Relaxed structures from a DFT study of one Mg atom on free-standing pristine monolayer 1H-WSe2

They can include metastable forms and reference structures, such as a clean host or a free molecule. Learned potentials proposed many of the starting structures, and made any amorphous part.

A slab (MgSe54W27), relaxed in r2SCAN+rVV10:
82
Lattice="14.8463 8.5715 0 -14.8463 8.5715 0 0 0 17" pbc="T T F"
Se -1.645 0.949 5.486
Se 1.643 0.949 5.486
Se -6.603 3.812 5.471
Se -3.301 3.811 5.471
Se -0.001 3.799 5.484
Se 3.299 3.811 5.471
Se 6.601 3.812 5.471
Se -11.557 6.672 5.484
Se -8.253 6.669 5.474
Se -4.951 6.667 5.47
Se -1.65 6.662 5.473
Se 1.648 6.662 5.474
Se 4.949 6.667 5.47
Se 8.252 6.669 5.473
Se 11.555 6.672 5.484
Se -9.897 9.524 5.472
Se -6.598 9.525 5.47
Se -3.3 9.522 5.47
Se -0.001 9.52 5.471
Se 3.298 9.522 5.47
Se 6.596 9.525 5.47
Se 9.895 9.524 5.471
Se -4.945 12.384 5.474
Se -1.651 12.38 5.471
Se 1.649 12.38 5.472
Se 4.944 12.384 5.474
Se -0.001 15.245 5.486
W -3.307 1.909 7.133
W 3.305 1.909 7.133
W -8.251 4.763 7.138
W -4.952 4.764 7.137
W -1.653 4.759 7.143
W 1.651 4.759 7.143
W 4.95 4.764 7.137
W 8.25 4.763 7.138
W -9.899 7.623 7.143
W -6.6 7.62 7.137
W -3.301 7.618 7.137
W -0.001 7.616 7.138
W 3.299 7.618 7.137
W 6.598 7.62 7.137
W 9.898 7.623 7.143
W -8.246 10.478 7.136
W -4.948 10.476 7.137
W -1.651 10.473 7.136
W 1.649 10.473 7.136
W 4.947 10.476 7.137
W 8.244 10.478 7.137
W -3.296 13.333 7.143
W -0.001 13.326 7.133
W 3.295 13.333 7.143
W -0.001 1.901 7.16
W -13.2 7.621 7.161
W 13.199 7.621 7.16
Se -1.662 0.959 8.82
Se 1.66 0.959 8.82
Se -6.602 3.811 8.802
Se -3.307 3.811 8.806
Se -0.001 3.816 8.818
Se 3.305 3.811 8.806
Se 6.6 3.811 8.802
Se -11.543 6.664 8.818
Se -8.248 6.668 8.804
Se -4.951 6.668 8.803
Se -1.652 6.667 8.804
Se 1.65 6.667 8.804
Se 4.949 6.668 8.803
Se 8.246 6.668 8.804
Se 11.541 6.664 8.818
Se -9.893 9.529 8.806
Se -6.598 9.524 8.803
Se -3.3 9.522 8.803
Se -0.001 9.521 8.802
Se 3.299 9.522 8.803
Se 6.596 9.524 8.803
Se 9.892 9.529 8.806
Se -4.949 12.38 8.804
Se -1.648 12.374 8.806
Se 1.647 12.374 8.806
Se 4.947 12.38 8.805
Se -0.001 15.225 8.82
Mg 14.836 8.575 11.53

A slab (MgSe54W27), relaxed in r2SCAN+rVV10:
82
Lattice="14.8463 8.5715 0 -14.8463 8.5715 0 0 0 17" pbc="T T F"
Se 1.649 0.953 5.579
Se -6.601 3.81 5.571
Se -3.301 3.803 5.577
Se 0 3.803 5.577
Se 3.3 3.81 5.571
Se 6.603 3.813 5.572
Se -11.554 6.672 5.577
Se -8.251 6.668 5.571
Se -4.95 6.665 5.57
Se -1.65 6.661 5.572
Se 1.649 6.665 5.57
Se 4.95 6.668 5.571
Se 8.253 6.672 5.577
Se 11.557 6.673 5.59
Se -9.897 9.526 5.571
Se -6.597 9.525 5.57
Se -3.299 9.522 5.571
Se -0.001 9.522 5.571
Se 3.296 9.525 5.571
Se 6.596 9.526 5.571
Se 9.897 9.524 5.578
Se 13.196 9.512 5.59
Se -4.943 12.384 5.577
Se -1.65 12.381 5.578
Se 1.642 12.384 5.577
Se 4.943 12.384 5.572
Se -0.011 15.245 5.59
W 0.004 1.902 7.246
W 3.304 1.908 7.239
W -8.251 4.764 7.237
W -4.952 4.762 7.238
W -1.65 4.758 7.241
W 1.651 4.762 7.238
W 4.95 4.764 7.237
W 8.251 4.764 7.241
W -13.198 7.625 7.246
W -9.897 7.622 7.238
W -6.599 7.619 7.236
W -3.3 7.617 7.237
W -0.001 7.617 7.237
W 3.298 7.62 7.236
W 6.596 7.622 7.238
W 9.897 7.625 7.246
W -8.246 10.478 7.237
W -4.948 10.474 7.238
W -1.65 10.47 7.239
W 1.647 10.474 7.238
W 4.945 10.478 7.237
W 8.242 10.48 7.239
W 11.542 10.474 7.246
W -3.295 13.331 7.246
W -0.006 13.331 7.246
W 3.295 13.336 7.241
W 13.196 7.62 7.274
Se -1.65 0.967 8.93
Se 1.66 0.959 8.915
Se -6.604 3.812 8.904
Se -3.303 3.813 8.908
Se 0.002 3.813 8.908
Se 3.303 3.813 8.904
Se 6.599 3.811 8.903
Se -11.544 6.669 8.908
Se -8.248 6.668 8.903
Se -4.951 6.667 8.903
Se -1.651 6.665 8.903
Se 1.65 6.667 8.903
Se 4.947 6.668 8.903
Se 8.243 6.668 8.908
Se 11.535 6.66 8.93
Se -9.894 9.527 8.904
Se -6.599 9.523 8.903
Se -3.3 9.519 8.904
Se -0.001 9.519 8.904
Se 3.298 9.523 8.903
Se 6.593 9.527 8.904
Se 9.886 9.531 8.915
Se -4.951 12.377 8.908
Se -1.651 12.369 8.915
Se 1.65 12.377 8.908
Se 4.946 12.382 8.903
Se 0.011 15.232 8.93
Mg 13.197 7.618 11.43

A slab (MgSe54W27), relaxed in r2SCAN+rVV10:
82
Lattice="14.8463 8.5715 0 -14.8463 8.5715 0 0 0 17" pbc="T T F"
Se 1.639 0.947 5.591
Se -3.322 3.8 5.573
Se -0.021 3.798 5.58
Se 3.278 3.786 5.591
Se 6.577 3.798 5.58
Se 1.627 6.648 5.578
Se 4.929 6.648 5.578
Se -8.276 6.658 5.578
Se -4.975 6.658 5.574
Se -1.673 6.656 5.573
Se 8.229 6.656 5.573
Se 11.531 6.658 5.574
Se -9.929 9.518 5.591
Se -6.625 9.517 5.578
Se -3.322 9.514 5.572
Se -0.021 9.51 5.572
Se 3.278 9.506 5.574
Se 6.577 9.51 5.572
Se 9.878 9.514 5.572
Se 13.181 9.517 5.578
Se -4.968 12.371 5.573
Se -1.669 12.37 5.572
Se 1.629 12.367 5.573
Se 4.927 12.367 5.573
Se 8.225 12.37 5.572
Se -0.015 15.229 5.578
Se 3.278 15.227 5.58
W -0.021 1.899 7.247
W 1.624 4.747 7.247
W 4.932 4.747 7.247
W -4.973 4.751 7.238
W -1.676 4.753 7.24
W 8.232 4.753 7.24
W -9.924 7.605 7.247
W -6.623 7.61 7.242
W -3.323 7.609 7.238
W -0.024 7.607 7.24
W 3.278 7.603 7.242
W 6.58 7.607 7.24
W 9.879 7.609 7.238
W 13.179 7.61 7.242
W -8.269 10.47 7.247
W -4.969 10.467 7.24
W -1.671 10.465 7.237
W 1.628 10.462 7.238
W 4.928 10.462 7.238
W 8.227 10.465 7.237
W 11.525 10.467 7.24
W -3.318 13.323 7.238
W -0.02 13.319 7.24
W 3.278 13.316 7.24
W 6.576 13.32 7.24
W 1.633 16.177 7.247
W 3.278 1.893 7.274
Se 1.617 0.934 8.931
Se -3.325 3.8 8.906
Se -0.032 3.804 8.916
Se 3.278 3.811 8.931
Se 6.588 3.804 8.916
Se -8.268 6.651 8.909
Se -4.972 6.656 8.905
Se -1.675 6.658 8.906
Se 1.625 6.658 8.909
Se 4.931 6.658 8.909
Se 8.231 6.658 8.906
Se 11.528 6.656 8.905
Se -9.907 9.506 8.931
Se -6.616 9.514 8.909
Se -3.32 9.513 8.904
Se -0.023 9.512 8.904
Se 3.278 9.51 8.905
Se 6.578 9.512 8.904
Se 9.876 9.513 8.904
Se 13.171 9.514 8.909
Se -4.966 12.372 8.906
Se -1.67 12.368 8.904
Se 1.628 12.364 8.906
Se 4.928 12.364 8.906
Se 8.226 12.368 8.904
Se -0.022 15.222 8.909
Se 3.278 15.214 8.916
Mg 3.279 1.891 11.428

A slab (MgSe54W27), relaxed in r2SCAN+rVV10:
82
Lattice="14.8463 8.5715 0 -14.8463 8.5715 0 0 0 17" pbc="T T F"
Se -0.001 4.02 6.699
Se -11.366 6.561 6.701
Se 11.363 6.56 6.7
Se -6.568 3.792 6.834
Se -3.287 3.834 6.837
Se 3.285 3.834 6.837
Se 6.566 3.792 6.835
Se -8.187 6.642 6.833
Se 8.184 6.643 6.833
Se -4.931 6.669 6.824
Se -1.66 6.733 6.833
Se 1.658 6.733 6.833
Se 4.928 6.67 6.824
Se -9.883 9.503 6.837
Se -6.606 9.505 6.824
Se -3.313 9.538 6.824
Se 3.31 9.538 6.824
Se 6.604 9.505 6.824
Se 9.881 9.503 6.837
Se -0.001 9.56 6.834
Se -5.003 12.339 6.833
Se 5 12.339 6.833
Se -1.677 12.378 6.836
Se 1.676 12.378 6.836
Se 1.693 0.976 6.875
Se 13.152 9.548 6.875
Se -0.001 15.189 6.875
Mg -0.002 0 8.505
W -3.348 1.933 8.5
W 3.345 1.933 8.5
W -0.001 2.373 8.5
W -8.207 4.738 8.499
W 8.205 4.738 8.499
W -4.929 4.776 8.499
W -1.618 4.833 8.5
W 1.616 4.833 8.5
W 4.927 4.777 8.5
W -12.791 7.384 8.501
W 12.788 7.383 8.5
W -9.853 7.558 8.5
W -6.566 7.613 8.499
W 6.563 7.613 8.499
W 9.85 7.558 8.5
W -3.311 7.651 8.499
W -0.001 7.669 8.499
W 3.309 7.651 8.499
W -8.246 10.452 8.5
W -4.973 10.45 8.499
W -1.673 10.487 8.499
W 1.671 10.487 8.5
W 4.97 10.45 8.499
W 8.244 10.452 8.499
W -3.376 13.323 8.5
W -0.001 13.277 8.5
W 3.373 13.323 8.5
Se 1.694 0.978 10.128
Se 13.15 9.549 10.128
Se -0.001 15.187 10.128
Se -6.568 3.792 10.164
Se -3.287 3.835 10.163
Se 3.285 3.835 10.163
Se 6.566 3.792 10.164
Se -8.186 6.642 10.166
Se 8.184 6.642 10.166
Se -4.93 6.67 10.175
Se -1.66 6.734 10.166
Se 1.657 6.734 10.166
Se 4.928 6.67 10.175
Se -9.882 9.503 10.163
Se -6.606 9.505 10.175
Se -3.313 9.538 10.175
Se 3.311 9.538 10.175
Se 6.603 9.505 10.175
Se 9.88 9.503 10.163
Se -0.001 9.56 10.165
Se -5.003 12.339 10.166
Se 5.001 12.339 10.166
Se -1.678 12.378 10.163
Se 1.675 12.378 10.163
Se -0.001 4.021 10.301
Se -11.365 6.56 10.3
Se 11.363 6.56 10.3
